Relaxed structures: Fm-3m Pd(111) on I4/mcm Ta2Si(112)

13 cells of Pd(111) on 2 of Ta2Si(112), with [13-4] along [1-31]; the film is strained by +1.2% and +1.1% in the plane and −0.9% along its normal. The learned potential PET-MAD placed the film on the substrate, for up to three pairs of terminations. DFT then relaxed up to 6 Å on each side of the interface, with the rest of the substrate held and the rest of the film rigid, and the same atoms of each slab alone.

The interface (Pd78Si24Ta48), relaxed in r2SCAN+rVV10:
150
Lattice="5.0281 8.7009 0 -5.0281 8.7009 0 0 0 38.4" pbc="T T F"
Ta -3.119 6.529 6.962
Ta 1.909 6.529 6.962
Si -1.759 4.323 7.097
Si -1.757 8.729 7.098
Si 3.271 8.729 7.098
Si -1.759 13.024 7.097
Ta 0.794 3.595 7.473
Ta -4.233 9.467 7.473
Ta 0.795 9.467 7.473
Ta 0.794 12.296 7.473
Ta -0.569 6.526 8.068
Ta -0.569 15.227 8.068
Ta -1.897 10.878 8.643
Ta 3.132 10.878 8.643
Si -0.648 4.337 9.491
Ta 1.904 5.105 9.471
Ta -3.125 7.948 9.464
Ta 1.904 7.948 9.464
Si -0.649 8.718 9.489
Si 4.379 8.718 9.489
Si -0.648 13.038 9.491
Ta 1.904 13.806 9.471
Ta 0.715 2.176 10.169
Ta 0.715 10.877 10.169
Ta -0.686 6.527 10.965
Ta -0.686 15.228 10.965
Ta -1.89 3.55 11.646
Si 0.619 4.347 11.636
Si -4.408 8.707 11.634
Si 0.62 8.707 11.634
Ta -1.889 9.499 11.648
Ta 3.139 9.499 11.648
Ta -1.89 12.251 11.646
Si 0.619 13.048 11.636
Ta -3.14 6.526 12.338
Ta 1.888 6.526 12.338
Ta 0.585 2.175 13.093
Ta 0.585 10.876 13.093
Si 1.877 4.358 13.827
Ta -0.637 5.1 13.815
Ta -0.627 7.943 13.808
Ta 4.409 7.945 13.817
Si -3.146 8.703 13.822
Si 1.888 8.692 13.811
Si 1.871 13.049 13.819
Ta -0.636 13.802 13.824
Ta -1.869 10.887 14.526
Ta 3.166 10.866 14.51
Ta -3.212 6.531 15.302
Ta 1.826 6.534 15.302
Ta 0.589 3.605 15.995
Si -1.906 4.342 15.973
Si -1.87 8.69 15.984
Si 3.159 8.684 15.994
Ta -4.412 9.435 16.023
Ta 0.622 9.433 15.978
Ta 0.563 12.309 16.011
Si -1.911 13.071 16.04
Ta -0.631 6.492 16.781
Ta -0.623 15.234 16.845
Ta -1.871 10.848 17.44
Ta 3.158 10.863 17.415
Ta 1.771 13.801 18.038
Ta 1.742 5.132 18.14
Ta -3.14 7.93 18.112
Ta 1.914 7.965 18.133
Si -0.617 8.599 18.219
Si -0.796 4.402 18.313
Si 4.414 8.682 18.404
Si -0.771 13.104 18.441
Ta 0.691 10.873 18.49
Ta 0.685 2.244 18.571
Pd -1.862 6.398 19.974
Pd 0.454 14.564 20.144
Pd 0.77 6.953 20.205
Pd 2.386 12.395 20.207
Pd -1.159 9.098 20.349
Pd -0.929 1.643 20.423
Pd 0.15 4.296 20.4
Pd 3.463 7.69 20.35
Pd -3.921 8.586 20.41
Pd 2.835 5.078 20.455
Pd 1.53 9.605 20.48
Pd -2.84 11.139 20.487
Pd -0.279 11.893 20.571
Pd -1.519 4.844 22.527
Pd -3.428 6.851 22.503
Pd -0.759 7.479 22.532
Pd 1.188 5.488 22.639
Pd 0.391 2.79 22.652
Pd 1.939 8.105 22.674
Pd 4.626 8.845 22.69
Pd -2.686 9.507 22.676
Pd -0.013 10.165 22.694
Pd 2.673 10.862 22.666
Pd 0.86 12.923 22.666
Pd -1.086 14.88 22.663
Pd -1.906 12.219 22.767
Pd -1.178 3.303 24.846
Pd -3.071 5.314 24.844
Pd -0.389 5.959 24.827
Pd -2.312 7.951 24.84
Pd 1.524 3.955 24.892
Pd 2.337 6.609 24.893
Pd 0.372 8.608 24.865
Pd 3.075 9.303 24.887
Pd -4.261 9.986 24.891
Pd -1.551 10.635 24.909
Pd 1.147 11.323 24.886
Pd -0.745 13.339 24.902
Pd 0.039 16.006 24.863
Pd -0.799 1.746 27.089
Pd -0.025 4.423 27.089
Pd 2.682 5.093 27.089
Pd -1.959 6.431 27.089
Pd 0.749 7.101 27.089
Pd 3.456 7.77 27.089
Pd -3.893 8.439 27.089
Pd -1.185 9.108 27.089
Pd 1.522 9.778 27.089
Pd -3.119 11.116 27.089
Pd -0.412 11.786 27.089
Pd 2.296 12.455 27.089
Pd 0.362 14.463 27.089
Pd 0.363 2.859 29.29
Pd -1.571 4.867 29.29
Pd 1.136 5.536 29.29
Pd -3.505 6.875 29.29
Pd -0.798 7.544 29.29
Pd 1.91 8.214 29.29
Pd 4.617 8.883 29.29
Pd -2.732 9.552 29.29
Pd -0.024 10.222 29.29
Pd 2.683 10.891 29.29
Pd -1.958 12.229 29.29
Pd 0.749 12.899 29.29
Pd -1.185 14.907 29.29
Pd 0.751 1.3 31.519
Pd -1.183 3.308 31.519
Pd 1.524 3.977 31.519
Pd -0.409 5.985 31.519
Pd 2.298 6.654 31.519
Pd -2.343 7.993 31.519
Pd 0.364 8.662 31.519
Pd 3.072 9.331 31.519
Pd -1.57 10.67 31.519
Pd 1.138 11.339 31.519
Pd -0.796 13.347 31.519
Pd 1.911 14.017 31.519
Pd -0.023 16.024 31.519

The strained slab of Fm-3m Pd(111) alone (Pd78), relaxed in r2SCAN+rVV10:
78
Lattice="5.0281 8.7009 0 -5.0281 8.7009 0 0 0 25.6" pbc="T T F"
Pd -0.798 1.707 7.272
Pd -0.025 4.385 7.272
Pd 2.684 5.053 7.271
Pd -1.957 6.391 7.273
Pd 0.751 7.061 7.272
Pd 3.458 7.731 7.271
Pd -3.89 8.4 7.272
Pd -1.183 9.069 7.272
Pd 1.522 9.739 7.272
Pd -3.116 11.077 7.272
Pd -0.409 11.748 7.271
Pd 2.296 12.415 7.271
Pd 0.364 14.424 7.271
Pd 0.365 2.821 9.5
Pd -1.567 4.83 9.503
Pd 1.139 5.498 9.501
Pd -3.502 6.837 9.501
Pd -0.795 7.508 9.5
Pd 1.913 8.177 9.5
Pd 4.62 8.844 9.501
Pd -2.729 9.515 9.501
Pd -0.021 10.185 9.501
Pd 2.687 10.852 9.5
Pd -1.954 12.192 9.502
Pd 0.754 12.86 9.501
Pd -1.181 14.868 9.5
Pd -1.179 3.266 11.699
Pd 1.529 3.938 11.698
Pd -0.405 5.946 11.699
Pd 2.304 6.614 11.698
Pd -2.339 7.953 11.699
Pd 0.369 8.621 11.698
Pd 3.077 9.29 11.699
Pd -4.272 9.96 11.698
Pd -1.565 10.629 11.7
Pd 1.142 11.297 11.699
Pd -0.791 13.306 11.698
Pd 1.916 13.976 11.699
Pd -0.018 15.983 11.698
Pd -0.789 1.704 13.899
Pd -0.015 4.382 13.899
Pd 2.692 5.051 13.899
Pd -1.949 6.39 13.899
Pd 0.758 7.059 13.899
Pd 3.466 7.728 13.899
Pd -3.883 8.398 13.899
Pd -1.176 9.067 13.899
Pd 1.532 9.736 13.899
Pd -3.11 11.075 13.899
Pd -0.402 11.744 13.899
Pd 2.305 12.413 13.899
Pd 0.372 14.421 13.899
Pd 0.372 2.818 16.1
Pd -1.562 4.825 16.1
Pd 1.146 5.495 16.1
Pd -3.495 6.833 16.1
Pd -0.788 7.503 16.1
Pd 1.92 8.172 16.1
Pd 4.627 8.841 16.1
Pd -2.722 9.511 16.1
Pd -0.014 10.18 16.1
Pd 2.693 10.849 16.1
Pd -1.948 12.188 16.1
Pd 0.759 12.857 16.1
Pd -1.175 14.865 16.1
Pd -1.173 3.266 18.329
Pd 1.534 3.935 18.329
Pd -0.4 5.943 18.329
Pd 2.308 6.613 18.329
Pd -2.333 7.951 18.329
Pd 0.374 8.62 18.329
Pd 3.081 9.29 18.329
Pd -4.267 9.959 18.329
Pd -1.56 10.628 18.329
Pd 1.148 11.298 18.329
Pd -0.786 13.306 18.329
Pd 1.921 13.975 18.329
Pd -0.013 15.983 18.329

The interface (Pd78Si24Ta48), relaxed in r2SCAN+rVV10:
150
Lattice="5.0281 8.7009 0 -5.0281 8.7009 0 0 0 38.4" pbc="T T F"
Si -1.731 4.392 6.838
Si -1.726 8.662 6.835
Si 3.303 8.662 6.835
Si -1.731 13.093 6.838
Ta 0.773 3.519 7.104
Ta -4.251 9.54 7.106
Ta 0.777 9.54 7.106
Ta 0.773 12.22 7.104
Ta -0.479 6.526 7.729
Ta -0.479 15.227 7.729
Ta -1.872 10.877 8.272
Ta 3.156 10.877 8.272
Si -0.645 4.323 9.097
Ta 1.884 5.106 9.059
Ta -3.143 7.946 9.055
Ta 1.885 7.946 9.055
Si -0.644 8.732 9.096
Si 4.384 8.732 9.096
Si -0.645 13.024 9.097
Ta 1.884 13.807 9.059
Ta 0.73 2.176 9.815
Ta 0.73 10.877 9.815
Ta -0.692 6.528 10.53
Ta -0.692 15.229 10.53
Ta -1.89 3.562 11.239
Si 0.62 4.359 11.241
Si -4.406 8.694 11.24
Si 0.622 8.694 11.24
Ta -1.889 9.488 11.242
Ta 3.139 9.488 11.242
Ta -1.89 12.262 11.239
Si 0.62 13.06 11.241
Ta -3.14 6.526 11.938
Ta 1.888 6.526 11.938
Ta 0.585 2.175 12.693
Ta 0.585 10.876 12.693
Si 1.868 4.351 13.406
Ta -0.646 5.104 13.406
Ta -0.646 7.948 13.406
Ta 4.382 7.948 13.406
Si -3.16 8.701 13.406
Si 1.868 8.701 13.406
Si 1.868 13.051 13.406
Ta -0.646 13.804 13.406
Ta -1.872 10.866 14.118
Ta 3.16 10.87 14.135
Ta -3.205 6.518 14.895
Ta 1.807 6.521 14.897
Ta 0.617 12.277 15.548
Ta 0.601 3.595 15.58
Si -1.899 4.374 15.59
Si -1.911 8.658 15.603
Si 3.099 8.682 15.622
Ta -4.445 9.431 15.62
Ta 0.589 9.414 15.62
Si -1.899 13.07 15.574
Ta -0.625 15.266 16.317
Ta -0.625 6.502 16.389
Ta -1.94 10.859 16.942
Ta 3.032 10.888 16.962
Ta 1.797 5.149 17.704
Ta -3.271 7.905 17.738
Si -0.598 13.049 17.66
Si -0.669 4.26 17.813
Si -0.658 8.684 17.839
Ta 1.862 13.769 17.79
Ta 1.855 7.973 17.885
Si 4.328 8.785 17.913
Ta 0.762 2.175 18.447
Ta 0.616 10.874 18.482
Ta -0.705 15.158 19.178
Ta -0.72 6.455 19.33
Pd -1.875 12.24 19.382
Pd -2.041 9.391 19.628
Pd 3.09 10.329 19.607
Pd -0.515 4.024 20.194
Pd -3.134 6.604 20.198
Pd 0.495 8.491 20.218
Pd -4.671 8.802 20.203
Pd 1.91 12.579 20.179
Pd 1.685 5.672 20.359
Pd 2.957 7.936 20.64
Pd 1.418 2.473 20.931
Pd -0.112 10.936 20.917
Pd -0.268 13.684 21.011
Pd -0.987 6.463 21.92
Pd -2.988 8.571 22.42
Pd 2.261 9.875 22.479
Pd -1.809 3.819 22.646
Pd 0.802 4.424 22.71
Pd 1.526 7.184 22.745
Pd -0.122 1.676 22.772
Pd 4.427 7.732 22.763
Pd -0.365 9.089 22.774
Pd 1.443 14.616 22.797
Pd -2.037 11.218 22.91
Pd 0.609 12.03 23.042
Pd -1.701 13.925 22.991
Pd 0.423 6.04 24.917
Pd -1.492 7.989 24.895
Pd -3.397 9.993 24.928
Pd -0.289 3.325 24.965
Pd -2.186 5.344 24.96
Pd 3.118 6.772 25.044
Pd -4.147 7.402 24.971
Pd 1.231 8.741 24.96
Pd 3.916 9.351 24.98
Pd 2.114 11.369 25.019
Pd -0.64 10.701 25.067
Pd -2.681 12.691 25.062
Pd 0.066 13.501 25.062
Pd 1.255 2.896 27.211
Pd -0.679 4.904 27.211
Pd 2.029 5.573 27.211
Pd -2.613 6.912 27.211
Pd 0.095 7.581 27.211
Pd 2.802 8.25 27.211
Pd -4.547 8.92 27.211
Pd -1.839 9.589 27.211
Pd 0.868 10.258 27.211
Pd 3.576 10.928 27.211
Pd -1.066 12.266 27.211
Pd 1.642 12.935 27.211
Pd -0.292 14.943 27.211
Pd 0.093 1.778 29.412
Pd -1.841 3.786 29.412
Pd 0.867 4.456 29.412
Pd -1.067 6.463 29.412
Pd 1.64 7.133 29.412
Pd 4.348 7.802 29.412
Pd -3.001 8.471 29.412
Pd -0.294 9.141 29.412
Pd 2.414 9.81 29.412
Pd -2.228 11.149 29.412
Pd 0.48 11.818 29.412
Pd -1.454 13.826 29.412
Pd 1.253 14.495 29.412
Pd -0.291 3.34 31.641
Pd -2.225 5.348 31.641
Pd 0.483 6.017 31.641
Pd 3.19 6.686 31.641
Pd -4.159 7.356 31.641
Pd -1.451 8.025 31.641
Pd 1.256 8.694 31.641
Pd 3.964 9.364 31.641
Pd -3.385 10.033 31.641
Pd -0.678 10.702 31.641
Pd 2.03 11.371 31.641
Pd -2.612 12.71 31.641
Pd 0.096 13.379 31.641

The interface (Pd78Si24Ta48), relaxed in r2SCAN+rVV10:
150
Lattice="5.0281 8.7009 0 -5.0281 8.7009 0 0 0 38.4" pbc="T T F"
Ta -1.964 10.882 6.649
Ta 3.065 10.882 6.649
Ta -3.292 6.527 7.492
Ta 1.736 6.528 7.492
Si -1.799 4.441 7.678
Si -1.8 8.615 7.667
Si 3.228 8.615 7.667
Si -1.799 13.142 7.678
Ta 0.725 3.577 7.869
Ta -4.307 9.48 7.879
Ta 0.721 9.48 7.879
Ta 0.725 12.278 7.869
Ta -0.607 6.53 8.67
Ta -0.607 15.231 8.67
Ta -1.942 10.879 9.293
Ta 3.086 10.879 9.293
Si -0.63 4.324 10.011
Ta 1.909 5.104 10.022
Ta -3.12 7.946 10.017
Ta 1.908 7.946 10.017
Si -0.634 8.73 10.013
Si 4.394 8.73 10.013
Si -0.631 13.025 10.011
Ta 1.909 13.805 10.022
Ta 0.688 2.175 10.697
Ta 0.688 10.876 10.697
Ta -0.7 6.526 11.523
Ta -0.701 15.227 11.523
Ta -1.91 3.597 12.186
Si 0.604 4.351 12.186
Si -4.424 8.701 12.186
Si 0.604 8.701 12.186
Ta -1.91 9.454 12.186
Ta 3.118 9.454 12.186
Ta -1.91 12.298 12.186
Si 0.604 13.051 12.186
Ta -3.14 6.526 12.899
Ta 1.888 6.526 12.899
Ta 0.585 2.175 13.654
Ta 0.585 10.876 13.654
Si 1.874 4.363 14.377
Ta -0.642 5.105 14.384
Ta -0.654 7.945 14.381
Ta 4.372 7.95 14.397
Si -3.171 8.686 14.372
Si 1.866 8.702 14.378
Si 1.875 13.064 14.36
Ta -0.644 13.818 14.375
Ta -1.891 10.866 15.064
Ta 3.143 10.891 15.078
Ta -3.255 6.512 15.862
Ta 1.842 6.532 15.86
Ta 0.658 3.619 16.546
Ta -4.416 9.466 16.526
Ta 0.582 9.456 16.53
Ta 0.641 12.287 16.486
Si -1.868 4.347 16.564
Si -1.928 8.677 16.554
Si 3.126 8.737 16.582
Si -1.857 13.059 16.558
Ta -0.639 6.541 17.24
Ta -0.657 15.224 17.432
Ta -2.139 10.864 17.931
Ta 2.8 10.934 18.063
Ta -3.272 7.851 18.634
Ta 1.995 5.218 18.679
Ta 1.748 8.003 18.651
Ta 1.881 13.763 18.671
Si -0.522 4.37 18.778
Si -0.772 8.779 18.765
Si 4.274 8.824 18.767
Si -0.539 12.727 18.76
Pd 0.509 2.141 19.222
Pd -0.549 6.63 20.007
Pd -1.805 11.562 20.496
Pd 0.947 11.963 20.541
Pd -0.812 14.21 20.504
Pd 2.899 9.845 20.553
Pd -1.536 3.869 20.734
Pd -2.414 8.979 20.735
Pd 0.281 9.298 20.741
Pd -0.028 16.797 20.799
Pd 1.081 4.498 20.897
Pd -3.143 6.197 20.893
Pd 2.134 7.08 20.91
Pd -0.983 8.212 22.935
Pd 4.396 9.612 22.949
Pd -2.979 10.368 22.904
Pd -0.283 10.936 22.874
Pd 2.396 11.511 22.928
Pd -2.156 12.986 22.904
Pd 0.563 13.604 22.906
Pd -1.749 5.536 23.002
Pd 0.869 6.195 23.032
Pd 3.737 6.913 23.007
Pd 1.717 8.869 22.991
Pd 0.051 3.493 23.061
Pd -3.65 7.684 23.056
Pd -0.613 12.476 25.144
Pd -1.058 2.406 25.225
Pd 1.714 3.123 25.191
Pd -0.238 5.093 25.233
Pd 2.494 5.777 25.198
Pd -2.14 7.118 25.216
Pd 0.544 7.779 25.209
Pd 3.26 8.446 25.204
Pd -4.096 9.172 25.207
Pd -1.401 9.801 25.15
Pd 1.276 10.447 25.182
Pd 2.08 13.114 25.177
Pd 0.196 15.138 25.201
Pd 0.566 1.96 27.41
Pd -1.368 3.968 27.41
Pd 1.339 4.638 27.41
Pd -3.302 5.976 27.41
Pd -0.595 6.645 27.41
Pd 2.113 7.315 27.41
Pd -2.529 8.653 27.41
Pd 0.179 9.323 27.41
Pd 2.886 9.992 27.41
Pd -1.755 11.331 27.41
Pd 0.952 12 27.41
Pd -0.982 14.008 27.41
Pd -0.208 16.685 27.41
Pd 0.177 3.52 29.611
Pd -1.757 5.528 29.611
Pd 0.951 6.197 29.611
Pd 3.658 6.867 29.611
Pd -3.691 7.536 29.611
Pd -0.983 8.205 29.611
Pd 1.724 8.874 29.611
Pd 4.432 9.544 29.611
Pd -2.917 10.213 29.611
Pd -0.21 10.882 29.611
Pd 2.498 11.552 29.611
Pd -2.144 12.89 29.611
Pd 0.564 13.56 29.611
Pd -0.98 2.404 31.84
Pd 1.727 3.074 31.84
Pd -0.207 5.082 31.84
Pd 2.501 5.751 31.84
Pd -2.141 7.089 31.84
Pd 0.567 7.759 31.84
Pd 3.274 8.428 31.84
Pd -4.075 9.097 31.84
Pd -1.367 9.767 31.84
Pd 1.34 10.436 31.84
Pd -0.594 12.444 31.84
Pd 2.114 13.113 31.84
Pd 0.18 15.121 31.84
